Relaxed crystal structures

TbNiGe3 (Cmmm), relaxed in r2SCAN:
{"group": "Cmmm", "cell": {"a": 4.074, "b": 21.483, "c": 4.081}, "sites": [["Tb", "4i", 0, 0.1684, 0], ["Ni", "4j", 0, 0.39, 0.5], ["Ge", "4i", 0, 0.4428, 0], ["Ge", "4j", 0, 0.0574, 0.5], ["Ge", "4j", 0, 0.2836, 0.5]]}

TbNi2Al5 (Immm), relaxed in r2SCAN:
{"group": "Immm", "cell": {"a": 7.04, "b": 9.4, "c": 3.903}, "sites": [["Tb", "2a", 0, 0, 0], ["Ni", "4h", 0, 0.2565, 0.5], ["Al", "2b", 0, 0.5, 0.5], ["Al", "8n", 0.1892, 0.3418, 0]]}

Tb2Ni2Al (Immm), relaxed in r2SCAN:
{"group": "Immm", "cell": {"a": 4.169, "b": 5.37, "c": 8.31}, "sites": [["Tb", "4j", 0.5, 0, 0.2978], ["Ni", "4h", 0, 0.2344, 0.5], ["Al", "2a", 0, 0, 0]]}

Tb3NiAl5 (P-62m), relaxed in r2SCAN:
{"group": "P-62m", "cell": {"a": 6.963, "c": 4.306}, "sites": [["Tb", "3g", 0.5987, 0, 0.5], ["Al", "3f", 0.2288, 0, 0], ["Al", "2c", "1/3", "2/3", 0], ["Ni", "1b", 0, 0, 0.5]]}

TbHf3Ni4 (Pmm2), relaxed in r2SCAN:
{"group": "Pmm2", "cell": {"a": 3.28, "b": 4.108, "c": 9.975}, "sites": [["Tb", "1a", 0, 0, 0.145], ["Hf", "1d", 0.5, 0.5, 0.376], ["Hf", "1c", 0.5, 0, 0.6454], ["Hf", "1b", 0, 0.5, 0.8585], ["Ni", "1d", 0.5, 0.5, 0.0746], ["Ni", "1a", 0, 0, 0.4324], ["Ni", "1b", 0, 0.5, 0.5897], ["Ni", "1c", 0.5, 0, 0.9075]]}

Tb2NiAl6 (I4/mmm), relaxed in r2SCAN:
{"group": "I4/mmm", "cell": {"a": 4.19, "c": 19.74}, "sites": [["Tb", "4e", 0, 0, 0.1825], ["Ni", "2a", 0, 0, 0], ["Al", "8g", 0, 0.5, 0.0666], ["Al", "4e", 0, 0, 0.3435]]}

TbAl2 (P6/mmm), relaxed in r2SCAN:
{"group": "P6/mmm", "cell": {"a": 4.536, "c": 3.536}, "sites": [["Tb", "1a", 0, 0, 0], ["Al", "2d", "1/3", "2/3", 0.5]]}

Tb3NiAl5 (P-62m), relaxed in r2SCAN:
{"group": "P-62m", "cell": {"a": 7.722, "c": 3.581}, "sites": [["Tb", "3g", 0.6776, 0, 0.5], ["Al", "3f", 0.3247, 0, 0], ["Al", "2c", "1/3", "2/3", 0], ["Ni", "1a", 0, 0, 0]]}
